Relaxed structures from a DFT study of an adlayer of MeCp on Ir(111)

They can include metastable forms and reference structures, such as a clean host or a free molecule. Learned potentials proposed many of the starting structures, and made any amorphous part.

A slab (C42H49Ir150), relaxed in rev-vdW-DF2 with the first 100 atoms held:
241
Lattice="13.643 0 0 -6.8215 11.8152 0 0 0 30" pbc="T T F"
Ir 1.364 0.788 6
Ir 4.093 0.788 6
Ir 6.821 0.788 6
Ir 9.55 0.788 6
Ir 12.279 0.788 6
Ir 0 3.151 6
Ir 2.729 3.151 6
Ir 5.457 3.151 6
Ir 8.186 3.151 6
Ir 10.914 3.151 6
Ir -1.364 5.514 6
Ir 1.364 5.514 6
Ir 4.093 5.514 6
Ir 6.822 5.514 6
Ir 9.55 5.514 6
Ir -2.729 7.877 6
Ir 0 7.877 6
Ir 2.729 7.877 6
Ir 5.457 7.877 6
Ir 8.186 7.877 6
Ir -4.093 10.24 6
Ir -1.364 10.24 6
Ir 1.364 10.24 6
Ir 4.093 10.24 6
Ir 6.822 10.24 6
Ir 0 0 8.228
Ir 2.729 0 8.228
Ir 5.457 0 8.228
Ir 8.186 0 8.228
Ir 10.914 0 8.228
Ir -1.364 2.363 8.228
Ir 1.364 2.363 8.228
Ir 4.093 2.363 8.228
Ir 6.822 2.363 8.228
Ir 9.55 2.363 8.228
Ir -2.729 4.726 8.228
Ir 0 4.726 8.228
Ir 2.729 4.726 8.228
Ir 5.457 4.726 8.228
Ir 8.186 4.726 8.228
Ir -4.093 7.089 8.228
Ir -1.364 7.089 8.228
Ir 1.364 7.089 8.228
Ir 4.093 7.089 8.228
Ir 6.821 7.089 8.228
Ir -5.457 9.452 8.228
Ir -2.729 9.452 8.228
Ir 0 9.452 8.228
Ir 2.729 9.452 8.228
Ir 5.457 9.452 8.228
Ir 0 1.575 10.456
Ir 2.729 1.575 10.456
Ir 5.457 1.575 10.456
Ir 8.186 1.575 10.456
Ir 10.914 1.575 10.456
Ir -1.364 3.938 10.456
Ir 1.364 3.938 10.456
Ir 4.093 3.938 10.456
Ir 6.822 3.938 10.456
Ir 9.55 3.938 10.456
Ir -2.729 6.301 10.456
Ir 0 6.301 10.456
Ir 2.729 6.301 10.456
Ir 5.457 6.301 10.456
Ir 8.186 6.301 10.456
Ir -4.093 8.665 10.456
Ir -1.364 8.665 10.456
Ir 1.364 8.665 10.456
Ir 4.093 8.665 10.456
Ir 6.821 8.665 10.456
Ir -5.457 11.027 10.456
Ir -2.729 11.027 10.456
Ir 0 11.027 10.456
Ir 2.729 11.027 10.456
Ir 5.457 11.027 10.456
Ir 1.364 0.788 12.684
Ir 4.093 0.788 12.684
Ir 6.821 0.788 12.684
Ir 9.55 0.788 12.684
Ir 12.279 0.788 12.684
Ir 0 3.151 12.684
Ir 2.729 3.151 12.684
Ir 5.457 3.151 12.684
Ir 8.186 3.151 12.684
Ir 10.914 3.151 12.684
Ir -1.364 5.514 12.684
Ir 1.364 5.514 12.684
Ir 4.093 5.514 12.684
Ir 6.822 5.514 12.684
Ir 9.55 5.514 12.684
Ir -2.729 7.877 12.684
Ir 0 7.877 12.684
Ir 2.729 7.877 12.684
Ir 5.457 7.877 12.684
Ir 8.186 7.877 12.684
Ir -4.093 10.24 12.684
Ir -1.364 10.24 12.684
Ir 1.364 10.24 12.684
Ir 4.093 10.24 12.684
Ir 6.822 10.24 12.684
Ir 5.455 0 14.913
Ir 4.102 2.343 14.91
Ir -1.353 2.361 14.878
Ir 1.368 2.36 14.887
Ir 6.808 2.363 14.918
Ir 9.543 2.364 14.895
Ir -0.022 4.728 14.945
Ir 2.728 4.725 14.886
Ir 5.467 4.739 14.888
Ir 8.176 4.715 14.933
Ir 10.916 4.719 14.925
Ir -1.368 7.091 14.914
Ir 1.353 7.096 14.891
Ir 4.097 7.08 14.902
Ir 6.836 7.075 14.91
Ir 9.541 7.09 14.937
Ir -5.442 9.441 14.892
Ir -2.738 9.445 14.917
Ir 0 9.468 14.889
Ir 2.732 9.471 14.889
Ir 5.451 9.457 14.878
Ir -4.063 11.808 14.934
Ir 1.379 11.796 14.93
Ir 4.096 11.801 14.929
Ir 6.813 11.796 14.919
Ir 0.025 1.581 17.042
Ir 8.204 1.588 17.032
Ir 10.944 1.571 17.034
Ir 4.062 3.951 17.036
Ir -1.367 8.642 17.049
Ir 1.357 8.672 17.026
Ir 4.077 8.66 17.043
Ir 6.84 8.68 17.033
Ir -5.451 11.008 17.044
Ir 2.681 1.622 17.131
Ir 1.372 3.953 17.063
Ir 9.554 3.968 17.129
Ir -2.718 6.318 17.076
Ir 2.709 6.315 17.055
Ir 5.417 6.367 17.144
Ir 5.42 1.593 17.188
Ir 6.794 3.913 17.185
Ir 0.022 6.339 17.194
Ir 8.159 6.279 17.181
Ir -4.099 8.661 17.213
Ir 0.037 11.047 17.159
Ir -1.343 3.968 17.262
Ir -2.745 11.015 17.251
Ir 5.506 11.038 17.287
Ir 2.743 11.063 17.375
H 11.364 1.728 18.918
C 11.246 2.862 18.871
H 3.018 1.437 19.043
C 6.721 0.157 19.144
C 5.707 4.413 19.117
H 8.264 8.083 19.133
C 4.195 9.06 19.089
C 2.066 2.01 19.249
C 9.937 3.431 19.235
C 7.143 4.35 19.204
C 5.304 5.828 19.247
C 5.38 9.96 19.201
C -1.783 10.354 19.241
C -0.331 10.559 19.21
C 5.442 0.906 19.266
C 7.658 5.763 19.266
C 0.378 6.393 19.319
C 3.02 9.943 19.252
C 4.928 11.314 19.349
C -2.425 11.633 19.266
H 9.133 2.7 19.354
C -4.421 8.577 19.369
H 7.642 0.64 19.458
H 5.064 3.614 19.466
H -0.106 5.414 19.467
C 3.433 11.3 19.482
H 0.632 0.316 19.587
C -1.374 3.601 19.58
C 6.481 6.549 19.631
H 4.17 8.123 19.644
H -2.234 9.455 19.644
H 6.348 9.622 19.569
H 0.337 9.809 19.611
H -0.365 3.233 19.741
H 2.458 5.595 19.679
H 4.337 6.078 19.682
H 2.109 9.528 19.682
H 7.633 3.555 19.759
H 8.557 5.968 19.842
H -3.346 11.75 19.837
H 12.329 0.261 19.874
H 3.142 3.862 19.912
C 1.742 6.38 19.896
H -3.217 6.74 19.934
H -1.347 7.703 19.926
H -5.288 10.601 19.883
C 1.051 1.244 19.955
C 2.35 3.146 20.105
C -0.304 7.453 20.067
C -3.601 7.713 20.236
C -4.685 9.759 20.206
C 10.219 4.309 20.361
H 9.724 1.35 20.544
C 5.421 1.675 20.586
C -2.075 4.395 20.586
C 9.691 0.259 20.652
H 6.267 2.367 20.696
H 4.479 2.213 20.767
C 6.504 7.481 20.799
H 7.338 8.192 20.83
C 1.814 7.279 20.938
H 1.848 11.764 20.903
H 9.471 4.748 21.02
C 0.538 7.962 21.018
H 5.561 8.005 20.967
C 0.807 1.856 21.173
C 1.63 3.028 21.286
H 5.512 0.925 21.397
C -3.419 8.328 21.446
C -4.099 9.614 21.436
H 10.32 0.012 21.528
H -0.577 5.592 21.62
H 6.653 6.809 21.67
C -1.457 4.97 21.82
H 3.728 6.75 21.795
H 0.287 8.725 21.761
H 0.109 1.508 21.939
C 2.912 7.472 21.934
H 3.34 8.49 21.887
H 1.518 4.932 22.302
H -2.848 7.936 22.29
H -4.671 11.493 22.321
H -2.19 5.577 22.371
C 1.78 3.882 22.506
H -1.132 4.15 22.482
C -4.109 10.583 22.574
H -3.081 10.884 22.843
H 2.823 3.877 22.867
H 2.528 7.344 22.96
H 1.145 3.522 23.328
H -4.554 10.141 23.482

A slab (C42H49Ir150), relaxed in rev-vdW-DF2 with the first 100 atoms held:
241
Lattice="13.643 0 0 -6.8215 11.8152 0 0 0 30" pbc="T T F"
Ir 1.364 0.788 6
Ir 4.093 0.788 6
Ir 6.821 0.788 6
Ir 9.55 0.788 6
Ir 12.279 0.788 6
Ir 0 3.151 6
Ir 2.729 3.151 6
Ir 5.457 3.151 6
Ir 8.186 3.151 6
Ir 10.914 3.151 6
Ir -1.364 5.514 6
Ir 1.364 5.514 6
Ir 4.093 5.514 6
Ir 6.822 5.514 6
Ir 9.55 5.514 6
Ir -2.729 7.877 6
Ir 0 7.877 6
Ir 2.729 7.877 6
Ir 5.457 7.877 6
Ir 8.186 7.877 6
Ir -4.093 10.24 6
Ir -1.364 10.24 6
Ir 1.364 10.24 6
Ir 4.093 10.24 6
Ir 6.822 10.24 6
Ir 0 0 8.228
Ir 2.729 0 8.228
Ir 5.457 0 8.228
Ir 8.186 0 8.228
Ir 10.914 0 8.228
Ir -1.364 2.363 8.228
Ir 1.364 2.363 8.228
Ir 4.093 2.363 8.228
Ir 6.822 2.363 8.228
Ir 9.55 2.363 8.228
Ir -2.729 4.726 8.228
Ir 0 4.726 8.228
Ir 2.729 4.726 8.228
Ir 5.457 4.726 8.228
Ir 8.186 4.726 8.228
Ir -4.093 7.089 8.228
Ir -1.364 7.089 8.228
Ir 1.364 7.089 8.228
Ir 4.093 7.089 8.228
Ir 6.821 7.089 8.228
Ir -5.457 9.452 8.228
Ir -2.729 9.452 8.228
Ir 0 9.452 8.228
Ir 2.729 9.452 8.228
Ir 5.457 9.452 8.228
Ir 0 1.575 10.456
Ir 2.729 1.575 10.456
Ir 5.457 1.575 10.456
Ir 8.186 1.575 10.456
Ir 10.914 1.575 10.456
Ir -1.364 3.938 10.456
Ir 1.364 3.938 10.456
Ir 4.093 3.938 10.456
Ir 6.822 3.938 10.456
Ir 9.55 3.938 10.456
Ir -2.729 6.301 10.456
Ir 0 6.301 10.456
Ir 2.729 6.301 10.456
Ir 5.457 6.301 10.456
Ir 8.186 6.301 10.456
Ir -4.093 8.665 10.456
Ir -1.364 8.665 10.456
Ir 1.364 8.665 10.456
Ir 4.093 8.665 10.456
Ir 6.821 8.665 10.456
Ir -5.457 11.027 10.456
Ir -2.729 11.027 10.456
Ir 0 11.027 10.456
Ir 2.729 11.027 10.456
Ir 5.457 11.027 10.456
Ir 1.364 0.788 12.684
Ir 4.093 0.788 12.684
Ir 6.821 0.788 12.684
Ir 9.55 0.788 12.684
Ir 12.279 0.788 12.684
Ir 0 3.151 12.684
Ir 2.729 3.151 12.684
Ir 5.457 3.151 12.684
Ir 8.186 3.151 12.684
Ir 10.914 3.151 12.684
Ir -1.364 5.514 12.684
Ir 1.364 5.514 12.684
Ir 4.093 5.514 12.684
Ir 6.822 5.514 12.684
Ir 9.55 5.514 12.684
Ir -2.729 7.877 12.684
Ir 0 7.877 12.684
Ir 2.729 7.877 12.684
Ir 5.457 7.877 12.684
Ir 8.186 7.877 12.684
Ir -4.093 10.24 12.684
Ir -1.364 10.24 12.684
Ir 1.364 10.24 12.684
Ir 4.093 10.24 12.684
Ir 6.822 10.24 12.684
Ir 4.09 2.338 14.915
Ir 1.371 2.367 14.901
Ir 6.81 2.352 14.889
Ir 9.542 2.371 14.889
Ir 12.271 2.368 14.886
Ir -0.016 4.736 14.906
Ir 2.722 4.733 14.876
Ir 5.466 4.725 14.884
Ir 8.19 4.736 14.91
Ir 10.911 4.714 14.936
Ir -1.366 7.092 14.926
Ir 1.351 7.097 14.902
Ir 4.091 7.102 14.912
Ir 6.822 7.069 14.939
Ir 9.537 7.091 14.941
Ir -5.446 9.436 14.92
Ir -2.737 9.443 14.931
Ir 2.724 9.436 14.928
Ir 5.457 9.449 14.894
Ir 0 9.452 14.921
Ir -1.37 11.813 14.908
Ir 1.371 11.8 14.884
Ir 4.114 11.798 14.901
Ir 6.824 11.803 14.899
Ir -4.065 11.8 14.969
Ir 0.002 1.603 17.024
Ir 8.193 1.584 17.012
Ir 1.339 3.943 17.033
Ir 4.075 3.921 17.011
Ir 2.746 11.043 17.048
Ir 10.889 1.608 17.082
Ir 6.846 3.951 17.067
Ir -2.753 6.287 17.075
Ir 2.744 6.299 17.068
Ir 5.414 6.258 17.143
Ir -1.376 8.644 17.064
Ir 6.799 8.619 17.072
Ir 4.113 8.682 17.149
Ir -5.432 11.041 17.068
Ir 0.075 11.042 17.118
Ir 2.649 1.646 17.213
Ir 5.443 1.636 17.186
Ir -1.372 3.919 17.212
Ir 9.547 3.936 17.18
Ir -0.062 6.302 17.237
Ir 8.154 6.298 17.23
Ir 1.398 8.644 17.215
Ir -4.079 8.671 17.234
Ir -2.721 11.058 17.241
Ir 5.464 11.125 17.16
C 10.88 2.275 19.043
C 6.773 4.614 19.017
C 6.634 10.359 19.015
C 6.828 0.315 19.145
C 0.937 5.704 19.063
C 2.215 6.48 19.062
C 6.239 8.953 19.052
H 4.578 4.634 19.214
C 5.445 5.305 19.17
C 4.746 8.97 19.228
C -1.58 10.413 19.208
H -5.971 10.649 19.199
C -0.151 10.712 19.179
C 5.513 0.99 19.253
H 3.3 1.584 19.278
C -1.55 3.144 19.314
C 9.74 3.238 19.285
C 1.768 7.897 19.321
H 8.483 8.045 19.3
C -2.3 11.652 19.251
C 2.298 2.034 19.397
H 0.914 4.649 19.355
C 7.727 5.719 19.4
C -0.166 6.593 19.414
C -4.155 8.475 19.428
C 5.51 11.194 19.359
H 7.745 0.815 19.469
H -0.6 2.625 19.511
H 8.758 2.793 19.494
H 0.597 10.032 19.546
H -3.132 6.463 19.596
H -1.978 9.465 19.559
C 4.392 10.339 19.592
H 10.814 1.404 19.718
H 6.878 3.732 19.671
H 8.744 5.453 19.66
H 3.009 6.127 19.735
H 6.782 8.287 19.721
H 12.424 0.389 19.75
H 3.1 4.111 19.774
H -1.114 6.245 19.806
H 4.311 8.156 19.81
H 2.461 8.567 19.816
H -3.205 11.721 19.849
C 0.453 7.81 19.875
H 2.272 10.676 19.912
H 1.075 0.255 20.114
C 2.488 3.291 20.128
C -3.31 7.439 20.051
C 1.453 1.247 20.305
C 5.641 6.17 20.32
H 4.763 2.743 20.395
C -2.018 4.02 20.415
C 10.265 4.094 20.362
H -4.701 10.487 20.398
C 3.231 10.758 20.435
C 5.444 1.891 20.486
C 6.978 6.41 20.488
C -4.172 9.544 20.45
H 6.441 2.276 20.746
H 3.339 11.798 20.773
H 4.86 6.509 21.005
H 9.657 4.619 21.101
C 0.094 8.495 21.155
H -0.891 8.973 21.171
H 5.098 1.289 21.347
H -0.243 4.926 21.3
C -2.923 7.839 21.297
H 3.182 10.114 21.332
C 1.922 3.222 21.375
H 0.86 9.225 21.449
C 1.253 1.942 21.47
H 8.014 8.019 21.549
C -1.197 4.465 21.581
C -3.455 9.165 21.553
C 7.536 7.043 21.722
H 0.063 7.713 21.939
H -2.348 7.254 22.015
H 2.331 5.218 22.085
H -0.94 3.582 22.191
H -1.761 5.16 22.221
H 8.308 6.401 22.176
H 0.697 1.584 22.339
C 2.093 4.217 22.48
H 6.731 7.186 22.459
C -3.26 9.954 22.808
H -3.777 10.922 22.752
H -2.19 10.153 22.997
H 2.923 3.925 23.147
H 1.195 4.302 23.11
H -3.639 9.412 23.691

A slab (C42H49Ir150), relaxed in rev-vdW-DF2 with the first 100 atoms held:
241
Lattice="13.643 0 0 -6.8215 11.8152 0 0 0 30" pbc="T T F"
Ir 1.364 0.788 6
Ir 4.093 0.788 6
Ir 6.821 0.788 6
Ir 9.55 0.788 6
Ir 12.279 0.788 6
Ir 0 3.151 6
Ir 2.729 3.151 6
Ir 5.457 3.151 6
Ir 8.186 3.151 6
Ir 10.914 3.151 6
Ir -1.364 5.514 6
Ir 1.364 5.514 6
Ir 4.093 5.514 6
Ir 6.822 5.514 6
Ir 9.55 5.514 6
Ir -2.729 7.877 6
Ir 0 7.877 6
Ir 2.729 7.877 6
Ir 5.457 7.877 6
Ir 8.186 7.877 6
Ir -4.093 10.24 6
Ir -1.364 10.24 6
Ir 1.364 10.24 6
Ir 4.093 10.24 6
Ir 6.822 10.24 6
Ir 0 0 8.228
Ir 2.729 0 8.228
Ir 5.457 0 8.228
Ir 8.186 0 8.228
Ir 10.914 0 8.228
Ir -1.364 2.363 8.228
Ir 1.364 2.363 8.228
Ir 4.093 2.363 8.228
Ir 6.822 2.363 8.228
Ir 9.55 2.363 8.228
Ir -2.729 4.726 8.228
Ir 0 4.726 8.228
Ir 2.729 4.726 8.228
Ir 5.457 4.726 8.228
Ir 8.186 4.726 8.228
Ir -4.093 7.089 8.228
Ir -1.364 7.089 8.228
Ir 1.364 7.089 8.228
Ir 4.093 7.089 8.228
Ir 6.821 7.089 8.228
Ir -5.457 9.452 8.228
Ir -2.729 9.452 8.228
Ir 0 9.452 8.228
Ir 2.729 9.452 8.228
Ir 5.457 9.452 8.228
Ir 0 1.575 10.456
Ir 2.729 1.575 10.456
Ir 5.457 1.575 10.456
Ir 8.186 1.575 10.456
Ir 10.914 1.575 10.456
Ir -1.364 3.938 10.456
Ir 1.364 3.938 10.456
Ir 4.093 3.938 10.456
Ir 6.822 3.938 10.456
Ir 9.55 3.938 10.456
Ir -2.729 6.301 10.456
Ir 0 6.301 10.456
Ir 2.729 6.301 10.456
Ir 5.457 6.301 10.456
Ir 8.186 6.301 10.456
Ir -4.093 8.665 10.456
Ir -1.364 8.665 10.456
Ir 1.364 8.665 10.456
Ir 4.093 8.665 10.456
Ir 6.821 8.665 10.456
Ir -5.457 11.027 10.456
Ir -2.729 11.027 10.456
Ir 0 11.027 10.456
Ir 2.729 11.027 10.456
Ir 5.457 11.027 10.456
Ir 1.364 0.788 12.684
Ir 4.093 0.788 12.684
Ir 6.821 0.788 12.684
Ir 9.55 0.788 12.684
Ir 12.279 0.788 12.684
Ir 0 3.151 12.684
Ir 2.729 3.151 12.684
Ir 5.457 3.151 12.684
Ir 8.186 3.151 12.684
Ir 10.914 3.151 12.684
Ir -1.364 5.514 12.684
Ir 1.364 5.514 12.684
Ir 4.093 5.514 12.684
Ir 6.822 5.514 12.684
Ir 9.55 5.514 12.684
Ir -2.729 7.877 12.684
Ir 0 7.877 12.684
Ir 2.729 7.877 12.684
Ir 5.457 7.877 12.684
Ir 8.186 7.877 12.684
Ir -4.093 10.24 12.684
Ir -1.364 10.24 12.684
Ir 1.364 10.24 12.684
Ir 4.093 10.24 12.684
Ir 6.822 10.24 12.684
Ir 4.1 2.341 14.912
Ir -1.354 2.376 14.897
Ir 1.369 2.358 14.895
Ir 6.807 2.362 14.915
Ir 9.556 2.368 14.898
Ir -0.006 4.742 14.915
Ir 2.731 4.726 14.887
Ir 5.462 4.734 14.892
Ir 8.174 4.719 14.932
Ir 10.914 4.716 14.935
Ir -1.367 7.093 14.927
Ir 1.361 7.096 14.885
Ir 4.087 7.101 14.922
Ir 6.834 7.073 14.919
Ir 9.542 7.084 14.939
Ir -5.443 9.432 14.897
Ir -2.737 9.438 14.919
Ir -0.002 9.457 14.889
Ir 2.738 9.485 14.903
Ir 5.447 9.451 14.894
Ir -4.062 11.812 14.929
Ir -1.363 11.81 14.904
Ir 1.372 11.806 14.902
Ir 4.112 11.809 14.917
Ir 6.819 11.805 14.901
Ir 0.014 1.58 17.044
Ir 8.211 1.572 17.014
Ir 1.362 3.945 17.045
Ir 4.053 3.927 17.042
Ir 1.356 8.657 17.022
Ir 6.845 8.659 17.044
Ir -5.443 11.014 17.031
Ir 10.97 1.63 17.091
Ir -2.723 6.304 17.083
Ir 2.706 6.295 17.078
Ir 5.422 6.321 17.114
Ir -1.37 8.654 17.081
Ir 0.078 11.039 17.131
Ir 2.668 1.617 17.177
Ir 5.42 1.566 17.196
Ir 6.792 3.899 17.167
Ir 9.562 3.917 17.161
Ir -1.348 3.986 17.19
Ir 0.027 6.331 17.184
Ir 8.164 6.263 17.199
Ir -4.104 8.65 17.23
Ir 4.051 8.633 17.17
Ir -2.758 11.024 17.162
Ir 5.521 11.023 17.214
Ir 2.767 11.104 17.186
C 11.082 2.394 19.032
C 6.815 0.091 19.118
C 5.739 4.419 19.109
C 5.497 0.768 19.233
C 9.783 3.108 19.221
C 7.164 4.263 19.189
H 8.307 8.057 19.211
C 4.635 8.848 19.192
C 3.329 9.425 19.177
C 5.616 9.952 19.203
C -1.571 10.177 19.188
C -0.15 10.479 19.192
C 4.887 11.184 19.227
C -2.303 11.427 19.181
C 2.186 1.773 19.287
C -1.55 3.484 19.328
C 7.757 5.636 19.307
C 5.428 5.856 19.253
C 0.477 6.253 19.298
C 3.404 10.901 19.263
H 7.71 0.616 19.444
H 3.043 1.101 19.438
H 8.939 2.421 19.364
H 5.053 3.649 19.45
H -0.035 5.289 19.442
C -4.357 8.534 19.394
H 0.547 0.222 19.524
H 2.457 8.877 19.532
H 0.583 9.762 19.546
H -0.539 3.162 19.589
H 2.522 5.333 19.595
H -2.006 9.276 19.611
H 6.621 9.848 19.611
H 12.127 0.234 19.733
H 7.596 3.428 19.73
H 4.465 6.122 19.686
C 6.658 6.465 19.724
H 4.822 7.902 19.665
H 11.185 1.571 19.753
H 8.705 5.772 19.819
C 1.87 6.174 19.809
H -3.196 11.445 19.804
C 0.986 1.146 19.883
H -3.143 6.672 19.88
H 3.256 3.62 20.031
H -1.156 7.632 19.989
H -5.163 10.571 19.991
C 2.407 2.952 20.135
C -0.12 7.334 20.084
C -3.499 7.648 20.21
C 10.065 4.039 20.315
C -4.567 9.705 20.264
C -2.237 4.264 20.397
H 9.473 0.734 20.527
C 2.755 11.456 20.529
C 5.439 1.536 20.552
H 6.26 2.259 20.65
H 4.487 2.047 20.735
H 1.778 11.008 20.742
C 2.016 7.05 20.87
C 6.792 7.351 20.927
H 6.356 8.353 20.872
C 0.643 1.825 21.028
H 9.342 4.404 21.045
C 0.784 7.796 21.003
C 1.544 2.942 21.207
H 7.839 7.445 21.236
H 5.564 0.798 21.369
H -0.88 5.676 21.386
C -3.256 8.244 21.419
H 3.416 11.201 21.38
C -3.928 9.534 21.461
C -1.614 4.89 21.601
H -0.163 1.561 21.716
H 3.89 6.37 21.712
H 6.246 6.832 21.739
H 3.654 8.137 21.786
H 0.603 8.567 21.757
C 3.141 7.162 21.851
H -1.086 4.113 22.178
H 1.172 4.83 22.198
H -2.652 7.831 22.23
H -2.393 5.317 22.25
C 1.608 3.84 22.404
H -4.478 11.396 22.39
C -3.883 10.496 22.604
H 2.652 4.008 22.712
H -2.847 10.817 22.813
H 2.755 7.076 22.88
H 1.07 3.404 23.259
H -4.265 10.045 23.535
